Relaxed point defects in GePN3 (P21)

Each is one defect in a periodic cell, named by the atoms that it adds and removes. Nearby atoms may have rearranged, and its site needn't be the most stable one. Unless it was free, the lattice is the bulk crystal's, which may come from another functional.

Ge in place of one N atom (Ge17N47P16, charge +1), loosely relaxed in r2SCAN:
80
Lattice="10.7127 0 0.0242 -5.3262 0 9.3591 -2.6631 -9.5227 4.6795" pbc="T T T"
N 2.703 -1.91 2.162
N 8.176 -1.89 2.165
Ge 9.243 -0.012 2.42
N -0.027 -4.269 2.573
N 5.382 -4.276 2.557
Ge 7.626 -7.122 3.703
Ge 2.264 -7.111 3.814
Ge 2.251 -2.405 3.78
Ge 7.608 -2.395 3.822
P 0.48 -4.71 3.973
P 5.854 -4.709 3.964
N 0.596 -6.341 4.335
N 5.971 -6.339 4.325
N 1.993 -4.163 4.302
N 7.364 -4.146 4.313
N 5.96 -1.582 4.295
N 0.636 -1.62 4.415
N 4.875 -8.734 5.016
N -0.514 -8.722 5.097
N -1.955 -6.555 5.066
N -0.547 -3.979 5.087
N 4.826 -3.967 5.059
N 3.439 -1.767 5.064
N -1.908 -1.727 5.061
N 3.456 -6.529 5.153
P -0.436 -7.095 5.424
P 4.97 -7.101 5.425
P 4.935 -2.33 5.408
Ge -2.251 -9.5 5.482
P -0.428 -2.356 5.468
Ge 3.134 -0.008 5.543
Ge 3.191 -9.505 5.58
Ge -2.193 -4.793 5.62
Ge 3.174 -4.749 5.616
N 0.012 -6.632 6.833
N 5.463 -1.926 6.801
N 5.541 -6.861 6.862
N 0.028 -1.926 6.874
N 2.786 -9.034 7.222
N -2.69 -4.322 7.24
N 2.704 -4.247 7.236
Ge 4.992 -2.396 8.424
Ge -0.44 -7.125 8.457
Ge 4.943 -7.11 8.52
Ge -0.412 -2.392 8.501
P 3.194 -9.462 8.649
P 3.198 -4.687 8.634
P -2.241 -9.51 8.729
P -2.187 -4.714 8.653
N -0.707 -8.906 8.899
N -2.093 -6.354 9.019
N 3.274 -6.33 8.953
N -0.673 -4.153 8.991
N 4.709 -4.15 8.978
N -2.025 -1.571 9.047
N 3.344 -1.558 9.003
N 4.68 -8.878 9.069
N 2.132 -8.712 9.715
N -4.562 -1.761 9.688
N -4.602 -6.508 9.817
N 0.747 -6.519 9.761
N -3.196 -3.96 9.754
N 2.182 -3.937 9.754
N 0.799 -1.757 9.792
N -3.181 -8.7 9.916
P 2.256 -7.075 10.073
P -3.09 -2.322 10.105
P 2.305 -2.312 10.068
P -3.089 -7.062 10.182
Ge 0.514 -4.759 10.292
Ge -4.849 -4.739 10.31
Ge -4.862 -9.515 10.368
N 2.773 -6.594 11.452
N -2.587 -6.575 11.565
N -0.134 -9.127 11.828
N -5.405 -9.076 11.971
P 0.527 -9.464 13.185
P -4.83 -9.47 13.356
N 2.057 -8.919 13.356
N -3.315 -8.887 13.648

Ge in place of one N atom (Ge17N47P16, charge +3), loosely relaxed in r2SCAN:
80
Lattice="10.7127 0 0.0242 -5.3262 0 9.3591 -2.6631 -9.5227 4.6795" pbc="T T T"
Ge 5.686 -0.019 0.884
N 2.809 -1.875 2.142
N 7.875 -1.783 2.175
N -0.014 -4.243 2.54
N 5.298 -4.273 2.597
Ge 2.248 -7.119 3.726
Ge 2.323 -2.406 3.749
Ge 7.507 -2.428 3.835
Ge 7.628 -7.148 3.858
P 0.489 -4.689 3.935
P 5.803 -4.715 3.997
N 0.628 -1.574 4.233
N 0.595 -6.325 4.272
N 2.009 -4.15 4.278
N 7.336 -4.176 4.3
N 5.945 -6.349 4.369
N 5.921 -1.574 4.379
N 7.361 -8.895 4.46
N -0.534 -8.701 5.044
N -0.528 -3.943 5.044
N -1.918 -1.734 4.951
N 3.407 -6.525 5.104
N 4.81 -3.966 5.138
N 3.404 -1.756 5.13
N 4.824 -8.79 5.164
N -1.92 -6.518 5.15
P -0.389 -7.071 5.415
P 4.899 -7.078 5.434
P -0.43 -2.312 5.353
P 4.906 -2.326 5.501
Ge 3.127 -4.75 5.645
Ge -2.174 -4.744 5.608
Ge -2.171 -0.013 5.567
Ge -2.119 -9.506 5.807
N 0.166 -6.692 6.812
N 0.023 -1.827 6.753
N 5.459 -6.911 6.88
N 5.394 -1.865 6.895
Ge 5.934 -9.433 7.009
N 2.65 -9.098 7.221
N -2.672 -4.214 7.211
N 2.635 -4.295 7.278
Ge -0.458 -2.374 8.365
Ge -0.343 -7.065 8.451
Ge 4.984 -2.36 8.529
P -2.036 -9.492 8.574
P 3.117 -9.481 8.64
Ge 4.898 -7.051 8.553
P -2.173 -4.67 8.608
P 3.172 -4.668 8.68
N 4.71 -8.93 8.865
N -2.053 -6.316 8.918
N -0.657 -4.126 8.944
N -0.613 -8.85 8.972
N 4.696 -4.135 8.988
N -2.091 -1.558 8.959
N 3.273 -6.302 9.066
N 3.31 -1.568 9.075
N -3.23 -8.693 9.441
N -3.184 -3.94 9.739
N 0.709 -1.748 9.69
N 2.175 -8.696 9.763
N -4.575 -6.501 9.777
N 0.764 -6.487 9.822
N 2.159 -3.924 9.819
N -4.591 -1.739 9.86
P -3.056 -7.08 10.013
P -3.062 -2.307 10.11
P 2.184 -2.305 10.05
P 2.26 -7.066 10.175
Ge 0.533 -9.513 10.317
Ge -4.832 -4.728 10.29
Ge 0.462 -4.726 10.324
N -2.509 -6.837 11.437
N 2.778 -6.708 11.583
N -5.364 -9.048 11.842
N 0.105 -9.014 11.957
P -4.877 -9.455 13.27
P 0.566 -9.479 13.347
N -3.367 -8.879 13.588

Ge in place of one N atom (Ge17N47P16, charge +5), loosely relaxed in r2SCAN:
80
Lattice="10.7127 0 0.0242 -5.3262 0 9.3591 -2.6631 -9.5227 4.6795" pbc="T T T"
Ge -0.612 -0.64 1.168
N 8.353 -1.832 1.991
N 2.563 -1.718 2.127
N -0.106 -4.245 2.62
N 5.453 -4.117 2.596
Ge 7.664 -2.398 3.637
Ge 2.159 -7.152 3.757
Ge 2.227 -2.392 3.815
Ge 7.684 -7.208 3.906
P 5.896 -4.7 3.975
P 0.457 -4.635 4.015
N 6.003 -1.572 4.174
N 5.98 -6.344 4.26
N 2 -4.135 4.264
N 7.416 -4.124 4.306
N 0.586 -6.283 4.446
N 0.692 -1.496 4.567
N -1.914 -1.641 4.844
N 4.74 -8.726 5
N 3.497 -1.729 4.964
N 3.38 -6.548 5.055
N 4.847 -3.972 5.057
N -1.902 -6.528 5.249
N -0.508 -3.85 5.224
P 4.989 -2.335 5.316
P 4.91 -7.066 5.356
P -0.541 -2.211 5.449
Ge 3.105 -9.506 5.456
Ge 3.186 -4.773 5.589
Ge 3.218 -0.005 5.554
P -0.361 -6.849 5.677
Ge -2.226 -4.699 5.699
Ge 0.218 -9.308 6.732
N 5.442 -6.627 6.747
N 5.498 -1.859 6.706
N -0.546 -1.64 7.021
N -2.416 -9.294 7.115
N 2.304 -9.212 7.103
N 0.144 -6.347 7.051
N 2.682 -4.248 7.202
N -2.709 -4.202 7.321
P -1.665 -0.472 7.878
Ge 4.982 -2.468 8.263
Ge 4.887 -7.007 8.366
P 3.08 -9.474 8.53
P -2.172 -9.463 8.636
N 4.588 -8.844 8.639
Ge -0.418 -6.943 8.64
P 3.158 -4.704 8.61
Ge -0.375 -2.565 8.616
N -0.555 -8.872 8.741
P -2.237 -4.684 8.717
N 4.677 -4.167 8.946
N 3.326 -1.573 8.887
N -2.14 -6.317 9.024
N 3.226 -6.324 9.005
N -0.653 -4.277 9.044
N -2.043 -1.663 9.001
N -3.232 -8.666 9.623
N 2.158 -8.718 9.679
N -4.691 -6.513 9.75
N 2.156 -3.946 9.725
N -4.724 -1.791 9.674
N 0.81 -1.772 9.786
N -3.227 -3.919 9.858
Ge -4.997 -9.427 9.969
N 0.771 -6.553 9.992
P -3.217 -2.263 10.008
P 2.331 -2.328 9.977
P -3.184 -7.057 10.094
P 2.322 -7.106 10.195
Ge -4.936 -4.746 10.339
Ge 0.567 -4.774 10.403
N -2.706 -6.653 11.503
N 2.898 -6.853 11.605
N -5.342 -9.209 11.698
N -0.123 -9.081 11.791
P 0.426 -9.436 13.192
N -3.408 -8.977 13.489
N 1.888 -8.953 13.742

Ge in place of one N atom (Ge17N47P16, charge +7), loosely relaxed in r2SCAN:
80
Lattice="10.7127 0 0.0242 -5.3262 0 9.3591 -2.6631 -9.5227 4.6795" pbc="T T T"
Ge -0.586 -0.621 1.263
N 8.39 -1.796 1.991
N 2.588 -1.653 2.166
N 5.324 -4.214 2.55
N -0.111 -4.198 2.604
Ge 7.703 -2.362 3.635
Ge 2.246 -7.143 3.761
Ge 7.574 -7.208 3.891
P 5.848 -4.696 3.935
Ge 2.24 -2.381 3.87
P 0.451 -4.56 3.995
N 7.381 -4.103 4.225
N 6.042 -1.581 4.214
N 5.944 -6.333 4.281
N 2.003 -4.123 4.276
N 7.211 -8.952 4.46
N 0.621 -6.214 4.466
N 0.694 -1.524 4.618
N -1.915 -1.642 4.9
N 3.534 -1.716 4.985
N 4.731 -8.723 5.064
N 3.38 -6.538 5.106
N 4.851 -3.966 5.062
N -1.949 -6.454 5.202
N -0.521 -3.848 5.247
P 4.911 -7.055 5.406
P -0.458 -6.865 5.418
P 5.023 -2.343 5.351
Ge 3.109 -9.515 5.488
P -0.539 -2.205 5.501
Ge 3.191 -4.757 5.62
Ge -2.294 -4.608 5.65
Ge 3.277 -0.039 5.701
N 0.027 -7.582 6.74
N 5.504 -1.841 6.738
N 5.472 -6.607 6.777
N -0.527 -1.597 7.056
Ge 0.453 -9.389 7.18
N -2.385 -9.285 7.203
N 2.36 -9.251 7.183
N 2.617 -4.297 7.229
N -2.764 -4.211 7.299
P -1.666 -0.447 7.923
Ge 4.99 -2.434 8.302
Ge 4.934 -6.998 8.396
P 3.146 -9.49 8.622
Ge -0.444 -7.055 8.596
P 3.172 -4.701 8.631
Ge -0.351 -2.548 8.629
P -2.166 -9.498 8.713
N 4.631 -8.838 8.681
P -2.226 -4.664 8.684
N -0.518 -8.949 8.895
N -0.615 -4.296 8.93
N 4.691 -4.149 8.939
N 3.302 -1.582 8.868
N -2.119 -6.326 8.973
N 3.281 -6.323 9.033
N -2.022 -1.653 9.021
N -3.201 -8.673 9.696
N 2.188 -8.73 9.728
N -4.715 -1.771 9.727
N -4.645 -6.488 9.772
N 0.806 -6.539 9.823
N 2.171 -3.948 9.761
N 0.812 -1.78 9.835
N -3.187 -3.89 9.865
Ge -4.976 -9.42 10.028
P 2.349 -2.326 9.992
P -3.196 -2.224 10.02
P -3.149 -7.052 10.106
P 2.34 -7.105 10.168
Ge -4.91 -4.712 10.328
Ge 0.551 -4.784 10.353
N -2.644 -6.628 11.508
N 2.797 -6.806 11.612
N -5.341 -9.172 11.75
N -0.099 -9.006 11.875
P 0.426 -9.442 13.269
N -3.469 -8.931 13.593

Ge in place of one N atom (Ge17N47P16, charge -1), loosely relaxed in r2SCAN:
80
Lattice="10.7127 0 0.0242 -5.3262 0 9.3591 -2.6631 -9.5227 4.6795" pbc="T T T"
Ge 0.4 0 0.855
N 8.095 -1.964 2.155
N 2.689 -1.928 2.164
N 5.367 -4.329 2.52
N -0.042 -4.301 2.553
Ge 7.581 -7.15 3.705
Ge 2.198 -7.14 3.793
Ge 2.233 -2.381 3.802
Ge 7.62 -2.375 3.796
P 5.844 -4.712 3.938
P 0.465 -4.71 3.961
N 0.571 -6.339 4.325
N 5.94 -6.342 4.317
N 1.966 -4.145 4.304
N 7.334 -4.131 4.318
N 5.955 -1.584 4.319
N 0.621 -1.614 4.411
N -1.954 -6.52 4.982
N 4.797 -3.968 5.011
N -0.525 -8.722 5.051
N 4.849 -8.699 5.07
N 3.384 -6.528 5.063
N -0.566 -3.974 5.068
N 3.434 -1.78 5.101
N -1.929 -1.747 5.091
P -0.47 -7.1 5.392
P 4.888 -7.056 5.407
P 4.931 -2.351 5.413
P -0.438 -2.351 5.455
Ge 3.185 -9.502 5.607
Ge -2.211 -4.792 5.597
Ge 3.16 -4.771 5.597
Ge 3.164 -0.02 5.624
N -0.008 -6.63 6.802
N 5.237 -6.505 6.816
N 5.453 -1.981 6.82
N 0.036 -1.948 6.867
N 2.712 -9.049 7.243
Ge -3.347 -8.444 7.213
N -2.707 -4.4 7.241
N 2.688 -4.28 7.218
Ge -0.553 -7.215 8.383
Ge 4.948 -7.145 8.443
Ge -0.425 -2.374 8.498
Ge 4.937 -2.392 8.451
P 3.172 -4.716 8.623
P 3.187 -9.471 8.659
P -2.187 -4.718 8.668
P -2.211 -9.463 8.764
N -0.644 -8.967 8.974
N 4.675 -8.89 9.03
N 3.276 -6.349 8.975
N -0.694 -4.127 8.984
N 4.667 -4.145 8.992
N -2.063 -1.576 9.033
N 3.288 -1.577 9.004
N -2.042 -6.295 9.149
N 0.715 -6.558 9.678
N -3.226 -3.951 9.735
N 2.13 -3.966 9.707
N -4.594 -1.765 9.707
N 2.154 -8.735 9.759
N -4.611 -6.522 9.758
N 0.766 -1.743 9.783
N -3.133 -8.71 10.03
P 2.218 -7.085 10.049
P -3.116 -2.325 10.106
P 2.262 -2.341 10.102
P -3.106 -7.05 10.194
Ge 0.492 -4.811 10.246
Ge -4.847 -9.508 10.318
Ge -4.873 -4.759 10.284
N 2.675 -6.598 11.451
N -2.693 -6.508 11.582
N -5.403 -9.093 11.933
N -0.127 -9.106 11.895
P -4.852 -9.475 13.329
P 0.502 -9.47 13.269
N 2.04 -8.95 13.413
N -3.327 -8.916 13.634

Ge in place of one N atom (Ge17N47P16, charge -3), loosely relaxed in r2SCAN:
80
Lattice="10.7127 0 0.0242 -5.3262 0 9.3591 -2.6631 -9.5227 4.6795" pbc="T T T"
N 8.048 -1.995 2.128
N 2.671 -1.85 2.192
N 5.438 -4.311 2.573
N -0.096 -4.233 2.589
Ge 2.276 -7.121 3.694
Ge 7.921 -7.039 3.816
Ge 2.229 -2.361 3.812
Ge 7.61 -2.408 3.779
P 0.449 -4.698 3.969
P 5.886 -4.742 3.998
N 0.604 -6.34 4.2
N 5.972 -6.34 4.325
N 1.976 -4.14 4.269
N 7.358 -4.122 4.396
N 5.972 -1.594 4.359
N 0.646 -1.561 4.453
N -0.484 -8.763 4.997
N 4.84 -8.707 5.024
N 3.446 -6.521 5.02
N -1.903 -1.748 5.025
N -0.52 -3.959 5.12
N 4.811 -3.961 5.053
N 3.438 -1.755 5.086
P 4.958 -7.071 5.385
P 4.925 -2.337 5.44
Ge 3.178 -9.513 5.519
Ge -2.237 -9.396 5.535
P -0.066 -7.168 5.523
P -0.423 -2.332 5.454
Ge 3.162 -4.78 5.565
Ge -2.229 -4.662 5.809
Ge -2.202 -6.884 6.36
N 1.006 -7.153 6.685
N 5.36 -6.679 6.841
N 5.413 -1.953 6.852
N 0.002 -1.931 6.888
N -2.824 -9.416 7.233
N 2.755 -9.216 7.18
N 2.693 -4.256 7.181
N -2.623 -3.837 7.362
Ge -0.249 -7.127 8.056
Ge 4.866 -7.126 8.475
Ge -0.503 -2.449 8.49
Ge 4.916 -2.347 8.492
P -2.183 -9.474 8.629
P 3.179 -9.509 8.614
P 3.132 -4.696 8.599
P -2.326 -4.593 8.714
N -0.681 -8.897 8.867
N 3.207 -6.332 8.907
N -2.512 -6.156 8.898
N 4.663 -8.904 8.962
N 4.631 -4.126 8.998
N 3.249 -1.577 8.98
N -0.769 -4.164 9.1
N -2.065 -1.571 9.07
N -3.238 -8.66 9.692
N 2.123 -8.734 9.667
N 0.684 -6.564 9.654
N 2.083 -3.971 9.678
N 0.732 -1.764 9.727
N -4.634 -1.676 9.744
N -3.316 -3.874 9.846
N -4.823 -6.571 9.922
P 2.183 -7.092 10.02
P -3.208 -6.998 10.044
P -3.169 -2.251 10.148
P 2.217 -2.343 10.066
Ge -4.847 -9.514 10.224
Ge 0.446 -9.489 10.207
Ge 0.466 -4.851 10.294
Ge -4.953 -4.748 10.327
N 2.617 -6.661 11.416
N -2.595 -6.617 11.429
N -0.071 -9.108 11.85
N -5.353 -9.158 11.864
P 0.523 -9.447 13.245
P -4.835 -9.507 13.279
N 2.022 -8.925 13.501
N -3.319 -8.899 13.563

Ge in place of one N atom (Ge17N47P16, charge +2, atomic moments summing to 0.7 μB), loosely relaxed in r2SCAN:
80
Lattice="10.7127 0 0.0242 -5.3262 0 9.3591 -2.6631 -9.5227 4.6795" pbc="T T T"
N 2.771 -1.896 2.148
N 7.971 -1.822 2.168
N 5.334 -4.273 2.578
N -0.024 -4.244 2.557
Ge 2.252 -7.105 3.77
Ge 7.622 -7.135 3.779
Ge 2.281 -2.394 3.761
Ge 7.542 -2.414 3.843
P 0.482 -4.69 3.953
P 5.819 -4.71 3.983
N 0.595 -6.324 4.301
N 5.95 -6.343 4.349
N 7.344 -4.164 4.308
N 2 -4.149 4.288
N 0.628 -1.585 4.318
N 5.934 -1.573 4.346
N -1.914 -1.726 4.998
N 4.867 -8.774 5.135
N -0.519 -8.702 5.052
N -1.939 -6.535 5.101
N 3.426 -6.528 5.135
N -0.539 -3.954 5.064
N 4.812 -3.964 5.105
N 3.416 -1.755 5.101
P -0.413 -7.082 5.413
P 4.931 -7.078 5.441
P -0.425 -2.325 5.4
P 4.911 -2.324 5.461
Ge 3.082 -9.522 5.571
Ge -2.18 -4.77 5.613
Ge 3.142 -4.745 5.632
Ge -2.187 -9.484 5.693
N 0.086 -6.66 6.819
N 0.021 -1.868 6.808
N 5.498 -6.876 6.879
N 5.415 -1.888 6.854
Ge 6.099 -9.496 6.998
N 2.691 -9.074 7.224
N -2.684 -4.267 7.222
N 2.658 -4.269 7.259
Ge -0.397 -7.1 8.45
Ge -0.451 -2.381 8.42
Ge 4.919 -7.069 8.546
Ge 4.992 -2.369 8.488
P -2.13 -9.478 8.624
P 3.145 -9.468 8.647
P -2.187 -4.691 8.629
P 3.182 -4.672 8.657
N 4.705 -8.913 8.939
N -0.648 -8.874 8.957
N -2.08 -6.335 8.966
N 3.27 -6.312 9.01
N -0.672 -4.136 8.964
N 4.697 -4.136 8.984
N -2.066 -1.556 8.992
N 3.324 -1.56 9.049
N -3.213 -8.692 9.695
N -3.194 -3.943 9.743
N 0.737 -1.748 9.728
N 2.162 -8.699 9.757
N -4.595 -6.496 9.807
N 0.752 -6.498 9.784
N 2.163 -3.929 9.79
N -4.581 -1.74 9.783
P 2.222 -2.309 10.043
P -3.076 -7.064 10.103
P 2.253 -7.061 10.126
P -3.079 -2.306 10.105
Ge -4.844 -9.521 10.302
Ge 0.5 -9.515 10.285
Ge -4.842 -4.721 10.3
Ge 0.476 -4.742 10.307
N -2.541 -6.678 11.504
N 2.763 -6.632 11.52
N -5.389 -9.05 11.894
N -0.059 -9.076 11.902
P -4.859 -9.452 13.3
P 0.543 -9.471 13.265
N -3.338 -8.879 13.601
N 2.045 -8.913 13.573

Ge in place of one N atom (Ge17N47P16, charge +4, atomic moments summing to 0.7 μB), loosely relaxed in r2SCAN:
80
Lattice="10.7127 0 0.0242 -5.3262 0 9.3591 -2.6631 -9.5227 4.6795" pbc="T T T"
Ge -0.571 -0.621 1.188
N 8.35 -1.822 2.003
N 2.567 -1.808 2.157
N -0.08 -4.175 2.611
N 5.41 -4.153 2.566
Ge 7.659 -2.374 3.648
Ge 2.137 -7.129 3.757
Ge 2.225 -2.392 3.842
Ge 7.652 -7.184 3.887
P 5.873 -4.688 3.956
P 0.461 -4.618 4.006
N 6.001 -1.566 4.19
N 5.951 -6.33 4.254
N 1.997 -4.126 4.292
N 7.386 -4.096 4.286
N 0.558 -6.244 4.365
N 0.682 -1.502 4.592
N -1.925 -1.634 4.872
N 4.766 -8.716 5.005
N 4.831 -3.963 5.046
N 3.493 -1.722 4.996
N 3.366 -6.549 5.068
N -1.956 -6.463 5.176
N -0.521 -3.844 5.215
P 4.986 -2.329 5.328
P 4.903 -7.056 5.358
Ge 3.142 -9.502 5.46
P -0.426 -6.957 5.528
P -0.55 -2.214 5.462
Ge 3.174 -4.774 5.601
Ge -2.237 -4.69 5.666
Ge 0.252 -9.346 6.694
N 5.514 -1.876 6.718
N 5.434 -6.623 6.752
N 0.091 -6.461 6.932
N -0.553 -1.638 7.035
N 2.423 -9.202 7.105
N -2.428 -9.283 7.164
N 2.683 -4.243 7.215
N -2.71 -4.194 7.295
P -1.663 -0.47 7.921
Ge 4.993 -2.464 8.281
Ge 4.905 -7.01 8.381
P 3.117 -9.469 8.529
Ge -0.428 -6.98 8.545
P 3.165 -4.703 8.62
Ge -0.375 -2.563 8.625
P -2.167 -9.463 8.685
N 4.618 -8.837 8.689
P -2.241 -4.694 8.684
N -0.6 -8.87 8.841
N 3.339 -1.574 8.901
N -2.141 -6.323 9.002
N 3.241 -6.324 8.999
N -0.654 -4.281 9.014
N 4.682 -4.166 8.953
N -2.032 -1.663 9.043
N -3.24 -8.665 9.661
N 2.163 -8.721 9.665
N 2.162 -3.952 9.739
N -4.709 -1.796 9.692
N -4.681 -6.509 9.769
N -3.227 -3.941 9.83
N 0.825 -1.773 9.777
N 0.766 -6.557 9.903
Ge -4.986 -9.417 10.017
P -3.209 -2.296 10.044
P 2.34 -2.331 9.99
P -3.164 -7.048 10.101
Ge 0.549 -9.51 10.241
P 2.304 -7.109 10.158
Ge -4.927 -4.74 10.347
Ge 0.55 -4.799 10.375
N -2.672 -6.651 11.506
N 2.844 -6.837 11.578
N -5.35 -9.215 11.746
N -0.085 -9.066 11.816
P 0.454 -9.435 13.211
N -3.39 -8.967 13.502
N 1.915 -8.947 13.751

Ge in place of one N atom (Ge17N47P16, charge +6, atomic moments summing to 0.6 μB), loosely relaxed in r2SCAN:
80
Lattice="10.7127 0 0.0242 -5.3262 0 9.3591 -2.6631 -9.5227 4.6795" pbc="T T T"
Ge -0.586 -0.611 1.259
N 8.378 -1.798 2.002
N 2.587 -1.638 2.167
N -0.079 -4.177 2.631
N 5.346 -4.199 2.562
Ge 7.699 -2.376 3.649
Ge 2.207 -7.107 3.765
Ge 7.585 -7.193 3.906
P 5.86 -4.692 3.949
Ge 2.242 -2.376 3.868
P 0.47 -4.592 4.026
N 6.041 -1.576 4.226
N 5.936 -6.33 4.283
N 2.02 -4.115 4.286
N 7.39 -4.106 4.252
N 0.615 -6.215 4.445
N 7.206 -8.948 4.456
N 0.699 -1.521 4.625
N -1.905 -1.64 4.89
N 3.531 -1.71 4.994
N 4.732 -8.718 5.067
N 3.373 -6.534 5.111
N 4.854 -3.959 5.07
P -0.484 -7.136 5.234
N -1.94 -6.464 5.164
N -0.507 -3.853 5.259
P 4.903 -7.048 5.406
P 5.018 -2.337 5.359
Ge 3.104 -9.502 5.483
P -0.536 -2.214 5.499
Ge 3.193 -4.753 5.626
Ge -2.25 -4.672 5.65
Ge 3.262 -0.025 5.69
N 0.015 -7.559 6.742
N 5.5 -1.843 6.75
N 5.463 -6.609 6.783
N -0.528 -1.6 7.055
Ge 0.432 -9.352 7.161
N -2.401 -9.286 7.212
N 2.357 -9.255 7.178
N 2.638 -4.281 7.24
N -2.736 -4.206 7.287
P -1.662 -0.439 7.92
Ge 4.984 -2.436 8.314
Ge 4.934 -6.991 8.407
Ge -0.437 -7.032 8.536
P 3.14 -9.488 8.615
P 3.172 -4.697 8.644
Ge -0.357 -2.545 8.631
P -2.162 -9.493 8.72
N 4.626 -8.833 8.685
P -2.228 -4.662 8.677
N -0.528 -8.937 8.895
N -0.619 -4.289 8.946
N 3.298 -1.582 8.88
N -2.116 -6.32 8.971
N 3.275 -6.32 9.036
N 4.69 -4.148 8.964
N -2.022 -1.641 9.024
N -3.201 -8.667 9.696
N 2.178 -8.726 9.717
N -4.716 -1.765 9.73
N -4.64 -6.483 9.784
N 0.79 -6.539 9.816
N 2.164 -3.947 9.768
N 0.808 -1.771 9.832
N -3.188 -3.881 9.86
Ge -4.968 -9.42 10.018
P 2.34 -2.324 10.002
P -3.196 -2.215 10.025
P -3.134 -7.043 10.111
P 2.319 -7.101 10.166
Ge 0.542 -4.794 10.364
Ge -4.904 -4.708 10.356
N -2.617 -6.637 11.509
N 2.778 -6.814 11.608
N -5.339 -9.178 11.738
N -0.104 -9.016 11.877
P 0.424 -9.44 13.272
N -3.451 -8.925 13.569

Ge in place of one N atom (Ge17N47P16, charge -2, atomic moments summing to 0.6 μB), loosely relaxed in r2SCAN:
80
Lattice="10.7127 0 0.0242 -5.3262 0 9.3591 -2.6631 -9.5227 4.6795" pbc="T T T"
Ge 0.37 -0.045 0.998
N 8.098 -1.967 2.158
N 2.67 -1.942 2.161
N 5.386 -4.306 2.496
N -0.026 -4.263 2.565
Ge 7.587 -7.18 3.702
Ge 2.183 -7.151 3.789
Ge 2.194 -2.379 3.797
Ge 7.598 -2.366 3.799
P 5.836 -4.708 3.917
P 0.461 -4.701 3.971
N 0.561 -6.335 4.323
N 5.933 -6.34 4.267
N 1.953 -4.138 4.334
N 7.32 -4.125 4.323
N 5.915 -1.601 4.284
N 0.576 -1.589 4.38
N -1.951 -6.507 4.958
N 3.365 -6.536 5.038
N 4.767 -3.964 4.975
N -0.524 -8.715 5.086
N 4.851 -8.688 5.069
N -0.581 -3.969 5.074
N -1.955 -1.756 5.114
N 3.401 -1.765 5.082
P -0.483 -7.103 5.393
P 4.884 -7.025 5.381
P 4.898 -2.352 5.382
P -0.453 -2.342 5.447
Ge 3.2 -9.505 5.604
Ge -2.224 -4.794 5.595
Ge 3.164 -4.794 5.616
Ge 3.132 -0.001 5.598
N -0.044 -6.62 6.808
N 5.152 -6.376 6.766
N 5.427 -1.989 6.789
N 0.036 -1.942 6.857
N 2.719 -9.061 7.236
Ge -3.435 -8.305 7.22
N -2.707 -4.415 7.248
N 2.696 -4.293 7.235
Ge 5.243 -7.276 8.34
Ge -0.509 -7.185 8.417
Ge 4.944 -2.402 8.431
Ge -0.419 -2.37 8.494
P 3.213 -4.775 8.625
P 3.171 -9.472 8.665
P -2.295 -9.429 8.728
P -2.178 -4.721 8.675
N -0.713 -8.945 8.958
N 3.348 -6.386 8.968
N -0.677 -4.13 8.972
N 4.686 -4.148 8.986
N -2.052 -1.577 9.046
N 3.3 -1.579 9.002
N 4.625 -8.928 9.098
N -2.025 -6.297 9.159
N 2.116 -8.732 9.735
N 0.756 -6.546 9.678
N 2.167 -3.976 9.712
N -4.583 -1.788 9.667
N -4.596 -6.506 9.843
N -3.204 -3.963 9.751
N 0.784 -1.752 9.774
N -3.162 -8.703 10.046
P 2.279 -7.082 10.026
P -3.122 -2.335 10.096
P 2.284 -2.35 10.097
P -3.094 -7.039 10.228
Ge 0.529 -4.801 10.231
Ge -4.882 -9.515 10.349
Ge -4.875 -4.75 10.293
N 2.71 -6.637 11.452
N -2.603 -6.532 11.604
N -0.109 -9.112 11.897
N -5.42 -9.1 11.968
P 0.521 -9.466 13.276
P -4.864 -9.47 13.365
N 2.056 -8.969 13.458
N -3.328 -8.927 13.64

Ge in place of one N atom (Ge17N47P16, charge -4, atomic moments summing to 0.7 μB), loosely relaxed in r2SCAN:
80
Lattice="10.7127 0 0.0242 -5.3262 0 9.3591 -2.6631 -9.5227 4.6795" pbc="T T T"
N 8.047 -2.022 2.125
N 2.678 -1.842 2.187
N 5.446 -4.316 2.569
N -0.089 -4.226 2.594
N -0.286 -0.034 2.613
Ge 2.261 -7.123 3.733
Ge 7.957 -7.095 3.761
Ge 2.235 -2.356 3.805
Ge 7.631 -2.421 3.787
P 0.463 -4.692 3.973
P 5.898 -4.747 3.994
N 0.597 -6.328 4.214
N 5.96 -6.34 4.318
N 1.999 -4.14 4.251
N 7.365 -4.131 4.4
N 5.989 -1.59 4.355
N 0.682 -1.563 4.505
N -0.417 -8.753 4.985
N 4.854 -8.703 5.009
N 3.439 -6.524 5.046
N 4.819 -3.957 5.041
N -1.882 -1.747 5.023
N -0.488 -3.959 5.127
N 3.456 -1.749 5.069
P 4.961 -7.069 5.378
P 4.937 -2.335 5.434
Ge 3.201 -9.507 5.519
P -0.097 -7.184 5.522
P -0.406 -2.345 5.468
Ge -2.307 -9.32 5.569
Ge 3.175 -4.772 5.556
Ge -2.215 -4.734 5.813
Ge -2.281 -6.993 6.42
N 0.967 -7.112 6.7
N 5.363 -6.69 6.837
N 5.424 -1.97 6.848
N -0.005 -1.941 6.906
N 2.775 -9.197 7.18
N 2.712 -4.234 7.168
N -2.616 -3.887 7.361
Ge -0.3 -7.121 8.057
Ge 4.879 -7.118 8.476
Ge -0.505 -2.439 8.509
Ge 4.92 -2.308 8.503
P -2.221 -9.491 8.635
P 3.189 -9.505 8.616
P 3.14 -4.685 8.587
P -2.313 -4.586 8.736
N -0.704 -8.905 8.832
N 3.207 -6.327 8.878
N 4.665 -8.892 8.98
N -2.434 -6.134 9.005
N 4.629 -4.103 9
N 3.224 -1.584 8.959
N -0.767 -4.142 9.123
N -2.066 -1.56 9.06
N 0.672 -6.572 9.648
N 2.118 -8.731 9.661
N -3.222 -8.639 9.734
N 2.078 -3.976 9.662
N 0.731 -1.763 9.745
N -3.327 -3.841 9.838
N -4.643 -1.634 9.75
N -4.805 -6.539 9.906
P 2.177 -7.085 9.99
P -3.195 -6.981 10.088
P 2.216 -2.35 10.06
P -3.185 -2.214 10.14
Ge -4.825 -9.512 10.224
Ge 0.418 -9.487 10.18
Ge 0.47 -4.86 10.293
Ge -4.948 -4.722 10.325
N 2.613 -6.626 11.38
N -2.62 -6.593 11.483
N -0.171 -9.143 11.811
N -5.331 -9.15 11.858
P 0.495 -9.452 13.188
P -4.807 -9.489 13.278
N 2.001 -8.979 13.37
N -3.265 -8.918 13.536
